Relaxed structures from a DFT study of H on N's site at the threading edge (a-type) dislocation in GaN (P63mc)

They can include metastable forms and reference structures, such as a clean host or a free molecule. Learned potentials proposed many of the starting structures, and made any amorphous part.

The defect in the dipole's cell (Ga340HN339, charge +2, net moment 2 μB), relaxed in r2SCAN:
680
Lattice="27.1054 0 -0.0001 1.511 27.6512 -0.0001 0 0 10.3674" pbc="T T T"
Ga 26.251 1.758 0
Ga 2.559 1.936 0.001
Ga 4.125 4.726 0.004
Ga 7.869 4.739 0.003
Ga 1.943 7.351 0.002
Ga 24.157 9.859 0
Ga 27.19 10.044 0.003
Ga 3.006 10.378 -0.001
Ga 22.566 12.589 0.001
Ga 25.587 12.762 0.004
Ga 1.441 13.058 0.001
Ga 4.449 13.271 0
Ga 24.029 15.459 0.009
Ga 26.985 15.765 0.006
Ga 2.897 15.975 0.003
Ga 5.968 16.058 0
Ga 22.461 18.085 0.029
Ga 25.364 18.481 0.013
Ga 1.291 18.687 0.008
Ga 4.385 18.799 0.002
Ga 23.483 21.18 0.035
Ga 26.607 21.356 0.008
Ga 2.695 21.499 0.003
Ga 5.904 21.563 -0.001
Ga 21.048 23.644 0.01
Ga 24.583 23.941 0.012
Ga 27.975 24.12 0.005
Ga 4.211 24.252 0
Ga 22.722 26.48 0.001
Ga 26.153 26.676 0.004
Ga 2.453 26.852 0.002
N 19.524 7.008 1.95
N 16.323 7.07 1.95
N 17.976 9.815 1.94
N 21.077 9.783 1.942
N 14.904 9.95 1.941
N 24.169 9.863 1.944
N 11.874 10.136 1.942
N 27.211 10.055 1.946
N 3.034 10.377 1.93
N 8.941 10.414 1.927
N 5.987 10.654 1.905
N 19.523 12.563 1.932
N 22.57 12.59 1.936
N 16.501 12.704 1.934
N 25.578 12.78 1.943
N 13.505 12.908 1.937
N 1.432 13.069 1.94
N 10.531 13.131 1.934
N 4.434 13.296 1.931
N 7.526 13.315 1.929
N 21.031 15.295 1.914
N 18.048 15.434 1.924
N 24.016 15.481 1.943
N 15.078 15.678 1.933
N 26.969 15.786 1.947
N 12.084 15.875 1.935
N 2.882 15.993 1.941
N 9.056 16.031 1.936
N 5.967 16.07 1.939
N 19.594 18.116 1.886
N 22.467 18.117 1.944
N 16.688 18.432 1.922
N 13.679 18.617 1.933
N 1.284 18.7 1.949
N 4.383 18.804 1.946
N 7.508 18.822 1.943
N 10.619 18.757 1.939
N 18.636 21.111 1.9
N 15.485 21.298 1.942
N 12.309 21.447 1.945
N 9.113 21.54 1.948
N 19.523 1.522 1.962
N 16.199 1.576 1.962
N 22.858 1.569 1.964
N 12.827 1.735 1.961
N 26.253 1.728 1.964
N 2.565 1.914 1.968
N 9.427 1.922 1.966
N 5.999 2.088 1.975
N 17.884 4.273 1.956
N 21.165 4.261 1.957
N 24.472 4.335 1.96
N 14.591 4.363 1.958
N 0.732 4.496 1.964
N 11.247 4.526 1.962
N 4.172 4.709 1.976
N 7.82 4.724 1.975
N 22.734 7.032 1.952
N 25.957 7.146 1.955
N 13.119 7.205 1.952
N 2.101 7.359 1.961
N 9.885 7.403 1.959
N 5.213 7.796 1.966
N 6.778 7.805 1.966
N 25.356 18.503 1.955
N 23.459 21.174 1.981
N 26.597 21.352 1.964
N 2.69 21.49 1.956
N 5.903 21.555 1.952
N 21.041 23.61 1.987
N 17.522 23.855 1.96
N 24.571 23.897 1.978
N 14.136 24.058 1.954
N 27.97 24.089 1.965
N 4.207 24.23 1.961
N 10.809 24.212 1.955
N 7.511 24.273 1.958
N 19.357 26.442 1.969
N 22.717 26.447 1.972
N 15.95 26.62 1.961
N 26.147 26.637 1.968
N 2.45 26.82 1.965
N 12.559 26.811 1.96
N 5.837 26.972 1.966
N 9.184 26.969 1.964
Ga 17.855 0.661 2.588
Ga 21.194 0.665 2.59
Ga 14.481 0.813 2.588
Ga 24.588 0.826 2.593
Ga 0.891 1.004 2.594
Ga 11.092 0.998 2.59
Ga 4.311 1.171 2.592
Ga 7.686 1.169 2.59
Ga 16.223 3.428 2.588
Ga 19.522 3.373 2.589
Ga 22.829 3.419 2.59
Ga 12.89 3.576 2.588
Ga 26.183 3.564 2.592
Ga 2.482 3.749 2.596
Ga 9.506 3.761 2.594
Ga 5.998 3.958 2.597
Ga 17.91 6.117 2.588
Ga 21.134 6.104 2.589
Ga 14.69 6.208 2.587
Ga 24.371 6.175 2.59
Ga 0.525 6.329 2.587
Ga 11.454 6.365 2.583
Ga 3.823 6.526 2.588
Ga 8.172 6.544 2.587
Ga 19.519 8.846 2.589
Ga 16.402 8.911 2.589
Ga 22.647 8.869 2.592
Ga 13.325 9.049 2.589
Ga 25.753 8.981 2.595
Ga 1.696 9.186 2.597
Ga 10.293 9.239 2.592
Ga 4.609 9.557 2.578
Ga 7.378 9.572 2.576
Ga 17.976 11.645 2.587
Ga 21.054 11.608 2.59
Ga 24.126 11.692 2.594
Ga 14.943 11.793 2.586
Ga 27.148 11.898 2.595
Ga 11.944 11.991 2.587
Ga 3.004 12.204 2.592
Ga 8.972 12.243 2.587
Ga 5.986 12.417 2.589
Ga 19.505 14.371 2.586
Ga 22.569 14.397 2.593
Ga 16.493 14.535 2.581
Ga 25.582 14.607 2.598
Ga 13.517 14.757 2.582
Ga 1.436 14.902 2.595
Ga 10.526 14.966 2.586
Ga 4.445 15.105 2.594
Ga 7.506 15.124 2.59
Ga 21.022 17.06 2.587
Ga 18.045 17.243 2.563
Ga 24.028 17.282 2.614
Ga 15.116 17.522 2.579
Ga 26.944 17.621 2.6
Ga 12.106 17.714 2.583
Ga 2.865 17.817 2.596
Ga 5.953 17.894 2.591
Ga 9.049 17.856 2.587
Ga 19.821 19.851 2.588
Ga 22.256 19.881 2.583
Ga 16.96 20.253 2.566
Ga 25.125 20.318 2.622
Ga 13.844 20.448 2.578
Ga 1.139 20.523 2.599
Ga 4.318 20.632 2.592
Ga 10.685 20.587 2.583
Ga 7.506 20.652 2.587
Ga 19.164 22.9 2.57
Ga 22.922 22.953 2.615
Ga 15.756 23.118 2.58
Ga 26.339 23.17 2.597
Ga 2.576 23.319 2.592
Ga 12.43 23.278 2.582
Ga 5.871 23.388 2.589
Ga 9.145 23.373 2.585
Ga 21.035 25.533 2.589
Ga 17.606 25.699 2.583
Ga 24.482 25.736 2.597
Ga 14.209 25.891 2.586
Ga 27.896 25.92 2.595
Ga 4.175 26.068 2.591
Ga 7.51 26.113 2.589
Ga 10.84 26.051 2.587
N 16.221 3.446 4.549
N 17.912 6.122 4.541
N 21.13 6.111 4.543
N 14.706 6.21 4.54
N 24.354 6.182 4.543
N 0.462 6.323 4.54
N 11.519 6.355 4.537
N 3.627 6.501 4.533
N 8.369 6.518 4.532
N 19.516 8.842 4.534
N 16.401 8.902 4.532
N 22.645 8.864 4.536
N 13.334 9.033 4.532
N 25.745 8.97 4.536
N 1.675 9.166 4.535
N 10.316 9.214 4.532
N 4.56 9.556 4.504
N 7.429 9.571 4.503
N 17.967 11.631 4.526
N 21.055 11.598 4.53
N 24.138 11.678 4.533
N 14.934 11.775 4.528
N 27.159 11.881 4.536
N 11.934 11.967 4.53
N 3.007 12.192 4.524
N 8.969 12.229 4.521
N 5.986 12.39 4.511
N 19.5 14.354 4.518
N 22.582 14.379 4.526
N 16.488 14.523 4.519
N 25.587 14.6 4.536
N 13.509 14.736 4.527
N 1.443 14.889 4.534
N 10.515 14.95 4.527
N 4.449 15.088 4.528
N 7.497 15.107 4.525
N 21.035 17.024 4.505
N 18.08 17.246 4.495
N 23.986 17.298 4.539
N 15.138 17.509 4.522
N 26.92 17.613 4.543
N 12.111 17.701 4.529
N 2.855 17.808 4.538
N 9.045 17.846 4.532
N 5.947 17.886 4.534
N 20.241 19.864 4.527
N 21.821 19.882 4.526
N 17.125 20.243 4.523
N 13.895 20.443 4.535
N 4.298 20.635 4.546
N 10.698 20.586 4.538
N 7.502 20.655 4.541
N 15.781 23.125 4.548
N 12.438 23.291 4.546
N 5.866 23.403 4.549
N 9.146 23.387 4.547
N 17.851 0.684 4.556
N 21.198 0.689 4.558
N 14.477 0.841 4.552
N 24.588 0.854 4.556
N 0.892 1.037 4.558
N 11.088 1.028 4.554
N 4.316 1.209 4.562
N 7.679 1.206 4.561
N 19.522 3.389 4.55
N 22.83 3.439 4.551
N 12.891 3.596 4.55
N 26.181 3.588 4.553
N 2.479 3.777 4.562
N 9.508 3.786 4.56
N 5.998 4.029 4.576
N 24.942 20.308 4.571
N 28.187 20.522 4.554
N 19.207 22.921 4.551
N 22.87 22.956 4.583
N 26.309 23.176 4.563
N 2.563 23.334 4.555
N 21.036 25.562 4.567
N 17.609 25.726 4.553
N 24.474 25.755 4.564
N 14.21 25.916 4.551
N 27.891 25.946 4.559
N 4.175 26.096 4.557
N 7.509 26.137 4.553
N 10.836 26.078 4.553
Ga 19.523 1.547 5.181
Ga 16.194 1.604 5.18
Ga 22.86 1.6 5.183
Ga 12.827 1.76 5.18
Ga 26.25 1.755 5.184
Ga 2.56 1.937 5.183
Ga 9.431 1.942 5.181
Ga 5.999 2.112 5.182
Ga 17.885 4.287 5.178
Ga 21.162 4.277 5.179
Ga 14.598 4.377 5.177
Ga 24.464 4.352 5.18
Ga 0.71 4.504 5.181
Ga 11.269 4.532 5.178
Ga 4.132 4.714 5.193
Ga 7.861 4.728 5.192
Ga 19.522 7.011 5.178
Ga 22.719 7.035 5.179
Ga 16.334 7.07 5.176
Ga 25.911 7.146 5.179
Ga 13.166 7.202 5.175
Ga 1.943 7.349 5.181
Ga 10.046 7.392 5.178
Ga 4.796 7.804 5.171
Ga 7.197 7.818 5.17
Ga 17.972 9.804 5.179
Ga 21.072 9.773 5.182
Ga 14.908 9.937 5.177
Ga 24.164 9.852 5.185
Ga 27.193 10.045 5.186
Ga 11.894 10.123 5.18
Ga 3.003 10.39 5.184
Ga 8.977 10.426 5.181
Ga 5.989 10.623 5.182
Ga 19.515 12.543 5.181
Ga 22.576 12.568 5.188
Ga 16.491 12.687 5.176
Ga 25.586 12.765 5.187
Ga 13.497 12.888 5.176
Ga 1.441 13.061 5.185
Ga 10.526 13.122 5.178
Ga 4.446 13.282 5.185
Ga 7.517 13.301 5.183
Ga 21.032 15.257 5.193
Ga 18.043 15.416 5.172
Ga 24.017 15.464 5.195
Ga 15.069 15.655 5.173
Ga 26.98 15.769 5.191
Ga 12.075 15.858 5.177
Ga 2.893 15.98 5.188
Ga 9.046 16.018 5.181
Ga 5.968 16.062 5.184
Ga 19.63 18.079 5.187
Ga 22.414 18.108 5.214
Ga 16.716 18.407 5.171
Ga 25.335 18.479 5.211
Ga 13.69 18.6 5.176
Ga 1.274 18.687 5.194
Ga 10.619 18.747 5.179
Ga 4.379 18.8 5.187
Ga 7.506 18.818 5.182
Ga 18.806 21.123 5.182
Ga 23.235 21.151 5.224
Ga 15.554 21.287 5.165
Ga 26.522 21.346 5.194
Ga 12.33 21.447 5.174
Ga 2.666 21.495 5.186
Ga 9.116 21.544 5.179
Ga 5.897 21.562 5.182
Ga 21.035 23.692 5.2
Ga 17.523 23.89 5.184
Ga 24.563 23.923 5.199
Ga 14.139 24.076 5.178
Ga 27.963 24.11 5.189
Ga 4.206 24.248 5.184
Ga 10.808 24.227 5.178
Ga 7.51 24.287 5.181
Ga 19.348 26.482 5.181
Ga 22.722 26.489 5.186
Ga 15.945 26.652 5.182
Ga 26.148 26.67 5.188
Ga 2.451 26.848 5.185
Ga 12.556 26.836 5.18
Ga 5.84 26.994 5.182
Ga 9.18 26.99 5.181
N 19.523 1.522 7.146
N 16.199 1.577 7.146
N 22.857 1.569 7.149
N 12.826 1.736 7.145
N 26.253 1.728 7.148
N 2.564 1.913 7.15
N 9.427 1.921 7.148
N 17.884 4.273 7.14
N 21.165 4.262 7.141
N 24.472 4.335 7.144
N 14.591 4.364 7.141
N 0.732 4.497 7.149
N 11.247 4.527 7.147
N 19.525 7.009 7.133
N 22.734 7.033 7.135
N 16.323 7.07 7.133
N 25.957 7.147 7.137
N 13.118 7.205 7.134
N 2.1 7.361 7.135
N 9.885 7.405 7.132
N 5.207 7.794 7.118
N 6.785 7.803 7.117
N 17.976 9.816 7.124
N 21.077 9.784 7.126
N 14.903 9.948 7.124
N 24.169 9.865 7.129
N 11.873 10.136 7.124
N 27.211 10.055 7.128
N 3.035 10.377 7.11
N 8.941 10.414 7.107
N 5.987 10.65 7.094
N 19.523 12.567 7.117
N 22.568 12.595 7.123
N 16.499 12.701 7.117
N 25.578 12.781 7.126
N 13.504 12.907 7.12
N 1.432 13.069 7.123
N 10.53 13.13 7.117
N 4.435 13.295 7.115
N 7.524 13.313 7.113
N 21.029 15.31 7.116
N 18.038 15.428 7.104
N 24.014 15.485 7.124
N 15.074 15.675 7.115
N 26.969 15.786 7.131
N 12.081 15.874 7.118
N 2.882 15.992 7.125
N 9.054 16.03 7.119
N 5.967 16.069 7.122
N 19.551 18.11 7.091
N 22.464 18.155 7.12
N 16.672 18.426 7.104
N 25.358 18.5 7.143
N 13.67 18.617 7.116
N 1.283 18.698 7.133
N 4.382 18.804 7.129
N 7.507 18.822 7.126
N 10.615 18.756 7.122
N 18.571 21.123 7.103
N 23.42 21.149 7.148
N 15.467 21.299 7.111
N 26.588 21.349 7.137
N 12.302 21.449 7.125
N 2.687 21.49 7.136
N 9.109 21.54 7.13
N 5.901 21.555 7.134
N 14.133 24.059 7.138
N 27.968 24.087 7.148
N 4.206 24.229 7.144
N 10.807 24.212 7.139
N 7.51 24.273 7.141
N 15.95 26.622 7.147
N 2.45 26.819 7.148
N 12.558 26.811 7.143
N 5.836 26.972 7.149
N 9.184 26.969 7.147
N 5.999 2.088 7.158
N 4.172 4.707 7.161
N 7.82 4.722 7.161
N 21.034 23.612 7.176
N 17.517 23.861 7.151
N 24.57 23.891 7.161
N 19.356 26.443 7.153
N 22.716 26.447 7.158
N 26.146 26.635 7.151
Ga 19.856 19.906 7.73
Ga 17.855 0.66 7.773
Ga 21.193 0.664 7.775
Ga 14.481 0.813 7.773
Ga 24.587 0.824 7.777
Ga 0.89 1.003 7.778
Ga 11.092 0.997 7.774
Ga 4.311 1.17 7.776
Ga 7.686 1.169 7.774
Ga 16.223 3.428 7.772
Ga 19.522 3.373 7.773
Ga 22.829 3.419 7.774
Ga 12.891 3.576 7.774
Ga 26.182 3.564 7.777
Ga 2.478 3.744 7.785
Ga 9.509 3.756 7.782
Ga 5.998 3.957 7.79
Ga 17.91 6.117 7.772
Ga 21.134 6.104 7.773
Ga 14.69 6.208 7.771
Ga 24.37 6.175 7.774
Ga 0.522 6.329 7.777
Ga 11.457 6.365 7.774
Ga 3.795 6.511 7.79
Ga 8.199 6.529 7.788
Ga 19.519 8.847 7.773
Ga 16.402 8.911 7.773
Ga 22.647 8.87 7.776
Ga 13.325 9.049 7.774
Ga 25.752 8.983 7.78
Ga 1.694 9.188 7.785
Ga 10.294 9.24 7.781
Ga 4.604 9.571 7.792
Ga 7.383 9.586 7.79
Ga 17.976 11.646 7.772
Ga 21.053 11.611 7.775
Ga 24.125 11.696 7.779
Ga 14.942 11.791 7.77
Ga 27.147 11.899 7.779
Ga 11.943 11.99 7.771
Ga 3.002 12.205 7.78
Ga 8.973 12.244 7.776
Ga 5.986 12.418 7.782
Ga 19.501 14.378 7.771
Ga 22.567 14.407 7.782
Ga 16.489 14.531 7.766
Ga 25.578 14.611 7.779
Ga 13.514 14.755 7.766
Ga 1.436 14.901 7.779
Ga 10.524 14.966 7.77
Ga 4.444 15.104 7.779
Ga 7.505 15.123 7.776
Ga 21.019 17.099 7.772
Ga 18.025 17.236 7.766
Ga 24.006 17.298 7.785
Ga 15.104 17.518 7.76
Ga 26.941 17.621 7.786
Ga 12.1 17.713 7.767
Ga 2.864 17.816 7.78
Ga 5.952 17.893 7.775
Ga 9.046 17.856 7.771
Ga 22.134 19.936 7.828
Ga 16.926 20.246 7.754
Ga 25.1 20.321 7.781
Ga 13.832 20.449 7.759
Ga 1.134 20.523 7.774
Ga 4.316 20.632 7.773
Ga 10.681 20.587 7.765
Ga 7.504 20.652 7.77
Ga 19.155 22.885 7.786
Ga 22.925 22.933 7.797
Ga 15.751 23.114 7.762
Ga 26.339 23.166 7.78
Ga 2.576 23.318 7.775
Ga 12.427 23.278 7.765
Ga 5.871 23.388 7.772
Ga 9.144 23.373 7.769
Ga 21.033 25.527 7.776
Ga 17.605 25.699 7.774
Ga 24.48 25.731 7.777
Ga 14.208 25.892 7.77
Ga 27.895 25.919 7.777
Ga 4.174 26.067 7.775
Ga 7.51 26.113 7.772
Ga 10.84 26.051 7.77
N 17.852 0.672 9.741
N 21.195 0.682 9.743
N 14.482 0.83 9.737
N 24.589 0.858 9.74
N 0.892 1.038 9.741
N 11.09 1.026 9.738
N 4.317 1.21 9.746
N 7.679 1.206 9.745
N 16.223 3.441 9.733
N 19.521 3.386 9.734
N 22.828 3.438 9.735
N 12.895 3.592 9.735
N 26.178 3.588 9.737
N 2.473 3.77 9.747
N 9.515 3.777 9.745
N 17.914 6.121 9.725
N 21.129 6.111 9.726
N 14.712 6.208 9.724
N 24.348 6.182 9.727
N 0.45 6.327 9.726
N 11.532 6.356 9.724
N 3.568 6.492 9.712
N 8.43 6.508 9.71
N 19.517 8.844 9.718
N 16.405 8.903 9.716
N 22.641 8.867 9.72
N 13.339 9.033 9.716
N 25.737 8.974 9.72
N 1.663 9.166 9.72
N 10.328 9.213 9.717
N 4.539 9.535 9.694
N 7.449 9.55 9.693
N 17.97 11.636 9.711
N 21.053 11.606 9.714
N 24.128 11.689 9.718
N 14.935 11.775 9.712
N 27.157 11.879 9.719
N 11.935 11.966 9.714
N 3.003 12.19 9.71
N 8.973 12.227 9.707
N 5.986 12.371 9.699
N 19.497 14.372 9.702
N 22.563 14.413 9.714
N 16.485 14.522 9.705
N 25.593 14.592 9.718
N 13.503 14.731 9.71
N 1.447 14.885 9.718
N 10.513 14.948 9.711
N 4.452 15.081 9.712
N 7.496 15.1 9.71
N 20.986 17.132 9.696
N 18.047 17.244 9.692
N 24.019 17.277 9.717
N 15.103 17.495 9.704
N 26.942 17.606 9.728
N 12.097 17.697 9.712
N 2.867 17.803 9.722
N 9.04 17.842 9.715
N 5.95 17.882 9.718
N 16.97 20.232 9.705
N 25.107 20.32 9.738
N 13.849 20.444 9.718
N 1.137 20.523 9.731
N 4.315 20.634 9.727
N 10.684 20.586 9.721
N 7.503 20.653 9.724
N 15.766 23.122 9.73
N 26.332 23.185 9.749
N 2.573 23.338 9.738
N 12.432 23.293 9.73
N 5.869 23.404 9.733
N 9.144 23.388 9.73
N 17.618 25.691 9.742
N 24.482 25.766 9.744
N 14.21 25.916 9.734
N 27.896 25.953 9.741
N 4.178 26.099 9.74
N 7.509 26.138 9.737
N 10.836 26.079 9.736
N 5.998 4.027 9.762
N 22.265 19.882 9.79
N 19.213 22.8 9.752
N 22.922 22.95 9.768
N 21.035 25.53 9.754
H 21.317 20.157 10.049
Ga 4.88 7.717 10.283
Ga 7.114 7.729 10.282
Ga 19.551 18.265 10.299
Ga 16.669 18.4 10.346
Ga 18.759 20.892 10.285
Ga 19.521 1.542 10.364
Ga 16.197 1.598 10.363
Ga 22.859 1.598 10.366
Ga 12.83 1.755 10.363
Ga 9.433 1.939 10.366
Ga 6 2.115 10.365
Ga 17.885 4.285 10.362
Ga 21.161 4.277 10.363
Ga 14.6 4.375 10.36
Ga 24.462 4.352 10.363
Ga 0.709 4.508 10.362
Ga 11.271 4.532 10.359
Ga 19.523 7.012 10.361
Ga 22.717 7.037 10.363
Ga 16.337 7.071 10.36
Ga 25.905 7.148 10.363
Ga 13.171 7.201 10.358
Ga 10.046 7.392 10.366
Ga 17.974 9.808 10.362
Ga 21.071 9.779 10.365
Ga 14.911 9.937 10.361
Ga 11.897 10.122 10.364
Ga 8.973 10.414 10.363
Ga 5.989 10.582 10.355
Ga 19.517 12.557 10.363
Ga 16.492 12.689 10.36
Ga 13.496 12.886 10.36
Ga 10.526 13.12 10.362
Ga 7.515 13.29 10.366
Ga 21.009 15.322 10.358
Ga 18.038 15.429 10.357
Ga 15.061 15.649 10.356
Ga 12.071 15.857 10.36
Ga 9.043 16.014 10.364
Ga 13.67 18.601 10.358
Ga 10.611 18.746 10.363
Ga 7.505 18.817 10.366
Ga 15.496 21.293 10.354
Ga 12.308 21.45 10.359
Ga 9.111 21.545 10.363
Ga 17.532 23.835 10.363
Ga 14.135 24.078 10.36
Ga 10.806 24.23 10.362
Ga 7.511 24.289 10.365
Ga 19.351 26.465 10.365
Ga 15.952 26.638 10.364
Ga 12.557 26.836 10.364
Ga 5.841 26.996 10.366
Ga 9.18 26.991 10.364
